Relaxed structures: SnS on HgI2

In the stack, the two sheets are strained by up to about 3% to share a cell.

The stack (Hg11I22S24Sn24), relaxed in r2SCAN+rVV10:
81
Lattice="13.7085 0 0 -4.3743 15.1732 0 0 0 24.0403" pbc="T T F"
I 11.647 0.692 7.002
I 7.503 2.074 6.991
I 3.372 3.447 6.998
I -0.754 4.821 6.981
I 8.795 6.197 6.98
I 4.666 7.585 7.006
I 0.535 8.972 6.996
I 10.096 10.348 6.995
I 5.975 11.723 6.993
I 1.831 13.095 6.974
I -2.315 14.478 6.995
Hg 9.572 1.39 8.792
Hg 5.445 2.774 8.799
Hg 1.302 4.137 8.797
Hg 10.876 5.508 8.766
Hg 6.743 6.877 8.796
Hg 2.593 8.278 8.799
Hg -1.539 9.67 8.79
Hg 8.035 11.045 8.805
Hg 3.89 12.407 8.781
Hg -0.233 13.777 8.779
Hg -4.373 15.165 8.805
I 4.782 0.665 10.587
I 0.658 2.07 10.623
I 10.244 3.456 10.611
I 6.092 4.817 10.642
I 1.933 6.224 10.618
I 11.507 7.579 10.576
I 7.391 8.946 10.608
I 3.262 10.359 10.619
I -0.87 11.714 10.624
I 8.68 13.107 10.64
I 4.526 14.498 10.587
Sn 0.522 0.238 14.076
Sn 4.721 1.525 14.144
Sn 8.911 2.762 14.09
Sn -0.575 4.04 14.067
Sn 3.638 5.297 14.092
Sn 7.843 6.568 14.065
Sn 2.528 9.081 14.089
Sn 6.737 10.372 14.099
Sn -2.772 11.621 14.078
Sn 1.449 12.892 14.061
Sn 5.661 14.147 14.135
Sn -1.662 7.837 14.164
S 6.952 0.1 14.488
S 11.161 1.368 14.478
S 1.645 2.621 14.491
S 5.878 3.902 14.507
S 10.058 5.152 14.479
S 0.571 6.42 14.498
S 4.768 7.686 14.474
S 8.965 8.948 14.488
S -0.524 10.226 14.488
S 3.662 11.47 14.487
S 7.898 12.745 14.511
S -1.627 14.006 14.474
S 0.096 0.097 16.615
S 8.51 2.626 16.634
S -1.003 3.891 16.607
S 3.212 5.154 16.632
S 7.412 6.421 16.606
S 2.116 8.949 16.63
S 6.313 10.214 16.634
S -3.179 11.476 16.626
S 1.017 12.744 16.601
S 4.299 1.362 16.674
S -2.089 7.682 16.693
S 5.229 14.005 16.666
Sn 7.373 0.244 17.029
Sn 11.582 1.511 17.019
Sn 2.066 2.775 17.033
Sn 6.289 4.044 17.04
Sn 10.48 5.291 17.025
Sn 0.99 6.564 17.035
Sn 5.188 7.827 17.018
Sn 9.385 9.099 17.031
Sn -0.108 10.367 17.027
Sn 4.085 11.619 17.03
Sn 8.311 12.889 17.043
Sn -1.208 14.144 17.021
